Relaxed structures: Fm-3m BaO(100) on P21/m HfSe3(001)

4 cells of BaO(100) on 3 of HfSe3(001), with [001] along [100]; the film is strained by +1.2% and −2.5% in the plane and +0.7% along its normal. The learned potential PET-MAD placed the film on the substrate, for up to three pairs of terminations. DFT then relaxed up to 6 Å on each side of the interface, with the rest of the substrate held and the rest of the film rigid, and the same atoms of each slab alone.

The strained slab of Fm-3m BaO(100) alone (28 Ba and 28 O atoms), relaxed in r2SCAN+rVV10:
56
Lattice="0 5.3766 0 -11.1691 0 0 0 0 30.24" pbc="T T F"
Ba -6.805 0.717 6.812
Ba -1.22 0.717 6.812
Ba -9.596 3.405 6.812
Ba -4.011 3.405 6.811
O -9.652 0.716 6.956
O -4.067 0.716 6.956
O -6.866 3.404 6.955
O -1.282 3.404 6.955
O -6.818 0.717 9.469
O -1.233 0.717 9.469
O -9.61 3.405 9.469
O -4.026 3.405 9.47
Ba -9.601 0.718 9.555
Ba -4.016 0.718 9.554
Ba -6.809 3.406 9.555
Ba -1.224 3.406 9.555
O -9.605 0.721 12.346
Ba -6.812 0.721 12.346
O -4.02 0.721 12.346
Ba -1.228 0.721 12.346
Ba -9.605 3.409 12.346
O -6.812 3.409 12.346
Ba -4.02 3.409 12.346
O -1.228 3.409 12.346
Ba -9.605 0.721 15.124
O -6.812 0.721 15.124
Ba -4.02 0.721 15.124
O -1.228 0.721 15.124
O -9.605 3.409 15.124
Ba -6.812 3.409 15.124
O -4.02 3.409 15.124
Ba -1.228 3.409 15.124
O -9.605 0.721 17.902
Ba -6.812 0.721 17.902
O -4.02 0.721 17.902
Ba -1.228 0.721 17.902
Ba -9.605 3.409 17.902
O -6.812 3.409 17.902
Ba -4.02 3.409 17.902
O -1.228 3.409 17.902
Ba -9.6 0.723 20.693
Ba -4.016 0.723 20.693
Ba -6.808 3.411 20.693
Ba -1.223 3.411 20.693
O -6.827 0.721 20.755
O -1.243 0.721 20.755
O -9.62 3.41 20.755
O -4.035 3.41 20.755
O -9.609 0.71 23.295
O -4.025 0.71 23.295
O -6.817 3.398 23.295
O -1.232 3.398 23.295
Ba -6.813 0.718 23.443
Ba -1.229 0.718 23.443
Ba -9.606 3.406 23.443
Ba -4.021 3.406 23.443
